Relaxed surfaces of Tl8S3I2 (C2/m)

Miller indices refer to the conventional cell with roughly a = 16.7 Å, b = 8.4 Å, c = 7.4 Å, beta = 106.3°. A slab's termination, or an adsorbate's site, needn't be the most stable one. Unless it was free, the lattice is the bulk crystal's, which may come from another functional.

A (110) slab (4 I, 6 S and 16 Tl atoms), relaxed in r2SCAN+rVV10:
26
Lattice="7.2256 0 0 -2.3038 8.7362 0 0 0 27.5339" pbc="T T F"
Tl -0.15 5.503 7.252
Tl 1.126 0.11 7.68
I 1.876 3.238 8.259
S 1.209 7.437 8.686
Tl 3.77 6.281 8.805
Tl 4.794 1.291 9.405
S 4.941 8.622 10.253
Tl -0.008 6.992 11.327
Tl 1.14 2.318 11.356
I 3.237 5.273 11.87
S 3.6 0.816 12.036
Tl 3.832 8.283 12.935
Tl 5.159 3.014 13.073
Tl 2.067 0.774 14.461
Tl 1.09 4.241 14.599
S 3.626 2.971 15.498
I 1.685 7.251 15.664
Tl 6.085 1.47 16.178
Tl 4.93 5.532 16.207
S -0.019 3.902 17.281
Tl 2.432 2.496 18.129
Tl 1.152 6.243 18.728
S 3.713 5.087 18.847
I 5.35 0.55 19.275
Tl 6.099 3.678 19.854
Tl 5.072 7.021 20.282

A (100) slab (4 I, 6 S and 16 Tl atoms), relaxed in r2SCAN+rVV10:
26
Lattice="7.2256 0 0 0 8.1352 0 0 0 29.7762" pbc="T T F"
I 1.986 0 7.283
Tl 4.507 4.068 9.089
Tl 4.916 0 9.191
Tl 0.998 2.057 9.443
Tl 0.998 6.078 9.443
S 3.665 2.041 10.916
S 3.665 6.094 10.916
S 0.11 0 11.17
Tl 2.058 4.068 12.182
Tl 6.079 2.257 12.567
Tl 6.079 5.878 12.567
Tl 2.508 0 12.808
I 3.846 4.068 14.842
I 5.684 0 14.935
Tl 7.021 4.068 16.968
Tl 3.451 1.81 17.209
Tl 3.451 6.325 17.209
Tl 0.246 0 17.594
S 2.194 4.068 18.607
S 5.865 2.026 18.86
S 5.865 6.109 18.86
Tl 1.306 2.01 20.334
Tl 1.306 6.125 20.334
Tl 4.614 4.068 20.585
Tl 5.023 0 20.687
I 0.318 4.068 22.493

A (221) slab (8 I, 12 S and 32 Tl atoms), relaxed in r2SCAN+rVV10 with the first 26 atoms held:
52
Lattice="9.0349 0 0 0.0223 16.5837 0 0 0 24.2838" pbc="T T F"
Tl 1.662 14.629 10.233
I 8.053 7.825 10.305
Tl 1.972 2.457 10.441
Tl 1.805 6.168 10.49
S 3.658 8.466 10.59
Tl 1.546 10.541 10.568
S 3.685 12.588 10.625
S 3.69 0.127 10.661
Tl 5.824 14.635 10.683
Tl 5.542 2.424 10.761
Tl 5.375 6.135 10.809
I 8.329 0.767 10.945
Tl 5.708 10.547 11.017
Tl 3.482 4.339 13.266
I 0.861 14.119 13.339
Tl 3.815 8.751 13.475
Tl 3.648 12.462 13.523
Tl 3.366 0.251 13.601
S 5.5 14.76 13.623
S 5.505 2.298 13.659
Tl 7.644 4.346 13.716
S 5.532 6.421 13.694
Tl 7.385 8.718 13.794
Tl 7.218 12.429 13.843
I 1.137 7.061 13.978
Tl 7.528 0.257 14.051
Tl 2.756 3.974 6.078
Tl 8.929 8.295 7.047
I 5.904 2.382 7.159
Tl 0.152 12.624 7.259
Tl 8.308 0.146 7.638
S 1.714 6.076 7.618
Tl 3.546 0.098 7.71
S 1.375 2.006 7.711
Tl 3.789 8.265 7.668
S 1.77 10.463 7.699
I 6.486 11.008 7.84
Tl 3.7 12.669 7.767
Tl 8.657 4.277 8.576
Tl 0.533 10.61 15.707
I 2.704 3.878 16.444
Tl 5.49 2.217 16.517
S 7.42 4.423 16.585
Tl 5.401 6.621 16.615
S 7.815 12.881 16.573
Tl 0.882 14.74 16.646
Tl 5.644 14.788 16.574
S 7.476 8.81 16.666
Tl 0.003 2.262 17.025
I 3.286 12.505 17.125
Tl 0.261 6.591 17.236
Tl 6.433 10.912 18.205

A (20-1) slab (4 I, 6 S and 16 Tl atoms), relaxed in r2SCAN+rVV10 with the first 13 atoms held:
26
Lattice="8.1352 0 0 -4.0676 9.1652 0 0 0 24.6526" pbc="T T F"
I 4.068 5 10.209
Tl 2.206 1.881 10.679
Tl 5.929 1.881 10.679
S 0 0 10.783
Tl -1.862 7.284 10.887
Tl 1.862 7.284 10.887
I 0 4.166 11.357
Tl 4.068 0.011 13.295
Tl 0 0.253 13.733
S -2.082 7.225 13.831
S 2.082 7.225 13.831
Tl 4.068 5.032 13.928
Tl 0 5.273 14.366
Tl 4.068 3.734 7.082
S 2.05 1.835 7.839
S 6.085 1.835 7.839
Tl 0 3.824 7.805
Tl 0 9.016 7.771
Tl 4.068 8.892 7.898
I 4.068 1.263 16.26
Tl -1.919 7.252 16.824
Tl 1.919 7.252 16.824
S 4.068 5.279 16.88
Tl 1.923 3.508 17.144
Tl 6.212 3.508 17.144
I 0 0.348 17.462

A (22-1) slab (8 I, 12 S and 32 Tl atoms), relaxed in r2SCAN+rVV10 with the first 18 atoms held:
52
Lattice="9.0349 0 0 -1.6875 14.8672 0 0 0 28.528" pbc="T T F"
I -0.982 9.212 12.254
S 0.027 2.412 12.533
S 1.842 6.113 12.572
S 3.658 9.814 12.612
I 4.666 3.014 12.891
Tl 7.218 14.76 13.967
Tl 5.708 11.366 14.063
Tl 3.981 7.343 14.21
Tl 3.648 14.518 14.178
Tl 1.88 3.821 14.35
Tl 1.546 10.996 14.318
Tl -0.181 6.973 14.465
Tl 7.344 3.579 14.561
I 2.548 0.458 15.637
S 1.87 8.525 15.916
S 7.188 1.06 15.996
S 3.685 12.226 15.956
I 6.509 9.127 16.274
Tl 3.638 2.828 7.219
Tl 0.187 2.355 7.503
Tl 6.655 12.598 7.778
Tl 1.408 14.512 8.565
I 0.848 11.388 8.684
I 6.312 3.119 8.847
S 0.382 0.018 9.071
S 2.153 3.564 9.392
Tl 5.355 9.366 10.29
S 5.604 12.168 10.342
Tl 3.985 5.391 10.652
Tl -0.129 4.859 10.832
Tl 1.849 8.375 10.778
Tl 7.157 0.578 10.868
Tl 2.256 1.345 11.199
Tl 3.031 12.355 11.359
Tl -0.85 12.626 11.351
Tl 6.378 5.713 17.177
Tl 2.496 5.984 17.169
Tl 4.959 2.127 17.329
Tl 0.057 2.893 17.66
Tl 3.678 9.963 17.75
Tl 5.657 13.479 17.696
Tl 1.542 12.948 17.876
S -0.077 6.17 18.186
Tl 0.172 8.973 18.238
S 3.374 14.775 19.136
S 6.833 3.453 19.457
I 0.903 0.352 19.681
I 4.679 6.951 19.844
Tl 4.119 3.826 19.963
Tl 7.908 5.741 20.75
Tl 7.028 1.117 21.025
Tl 3.576 0.644 21.309

A (40-1) slab (6 I, 9 S and 24 Tl atoms), relaxed in r2SCAN+rVV10 with the first 17 atoms held:
39
Lattice="8.1352 0 0 -4.0676 14.3992 0 0 0 27.2233" pbc="T T F"
Tl 0 3.261 11.579
I 0 13.076 11.576
S 2.082 5.256 11.92
S 6.054 5.256 11.92
Tl 0 7.251 12.261
I 4.068 11.834 12.264
Tl 4.068 7.284 12.761
Tl 1.862 0.46 13.158
Tl 6.273 0.46 13.158
S 4.068 2.208 13.86
Tl 1.862 3.956 14.562
Tl 6.273 3.956 14.562
Tl 0 11.531 14.959
I 0 6.981 15.456
Tl 4.068 11.564 15.459
S -1.986 13.559 15.8
S 1.986 13.559 15.8
Tl 0 9.42 7.282
Tl 4.068 9.353 7.295
I 4.068 4.714 7.759
Tl 0 13.235 8.239
S -1.988 11.153 8.306
S 1.988 11.153 8.306
Tl 4.068 12.996 8.993
Tl 1.954 6.538 9.229
Tl 6.182 6.538 9.229
S 4.068 8.277 10
Tl -1.807 9.95 10.867
Tl 1.807 9.95 10.867
Tl 4.068 3.219 11.054
I 4.068 5.623 16.19
Tl 4.068 1.25 16.646
Tl 0 0.912 16.685
Tl -2.16 8.707 17.098
Tl 2.16 8.707 17.098
S 0 10.409 17.721
Tl -2.067 12.222 18.526
Tl 2.067 12.222 18.526
I 0 14.149 19.89

A (310) slab (6 I, 9 S and 24 Tl atoms), relaxed in r2SCAN+rVV10 with the first 23 atoms held:
39
Lattice="7.2256 0 0 -2.3038 14.4459 0 0 0 29.5656" pbc="T T F"
S 3.613 1.678 11.492
Tl 5.113 4.163 11.458
I 1.753 8.918 11.554
Tl 0.049 13.484 11.948
Tl 1.097 5.828 12.309
Tl 6.128 1.044 12.903
Tl 4.873 7.834 13.264
S 3.613 5.194 13.72
I 3.169 12.4 13.658
Tl 2.113 2.709 13.754
Tl 1.097 9.555 14.67
S 0 6.872 14.783
Tl 6.128 4.189 14.895
S 3.613 8.55 15.846
Tl 5.113 11.035 15.812
I 4.056 1.344 15.908
Tl 2.353 5.91 16.302
Tl 1.097 12.7 16.663
Tl -1.097 7.916 17.257
Tl 7.177 0.26 17.618
I 5.473 4.826 18.012
Tl 2.113 9.581 18.108
S 3.613 12.066 18.074
I 1.797 2.11 7.335
Tl -1.169 13.529 7.976
Tl 4.803 0.846 8.86
Tl -0.127 10.314 9.264
S 1.299 12.647 9.473
Tl 1.063 2.593 10.318
Tl 3.802 11.73 10.413
S 4.904 14.423 10.45
S 0.018 13.767 19.115
Tl 3.423 2.014 19.152
Tl -1.063 11.151 19.248
S 5.927 1.097 20.092
Tl 0.127 3.429 20.301
Tl 2.423 12.898 20.705
Tl 1.169 0.215 21.589
I -1.797 11.634 22.231

A (11-1) slab (4 I, 6 S and 16 Tl atoms), relaxed in r2SCAN+rVV10 with the first 12 atoms held:
26
Lattice="9.0349 0 0 -3.5299 9.3854 0 0 0 23.9095" pbc="T T F"
Tl 1.88 1.704 10.106
I -0.982 7.488 10.095
Tl 7.344 1.402 10.217
S 3.658 7.92 10.646
Tl 3.981 5.039 11.246
Tl -0.181 4.602 11.35
Tl -3.327 8.845 12.56
Tl 1.546 8.407 12.664
S 1.87 5.526 13.263
Tl 1.713 2.659 13.693
Tl 7.178 2.358 13.803
I 6.509 5.959 13.815
Tl 3.785 4.408 7.18
Tl -0.654 3.736 7.736
S 0.135 1.091 8.011
Tl 5.308 7.771 8.171
I 4.725 1.597 8.314
Tl 1.805 7.407 8.403
S 1.798 4.536 9.08
S 3.73 8.911 14.83
Tl 3.722 6.04 15.506
I 4.332 2.464 15.595
Tl 0.219 5.675 15.738
S -0.113 2.97 15.899
Tl 0.676 0.325 16.173
Tl 1.742 9.039 16.73
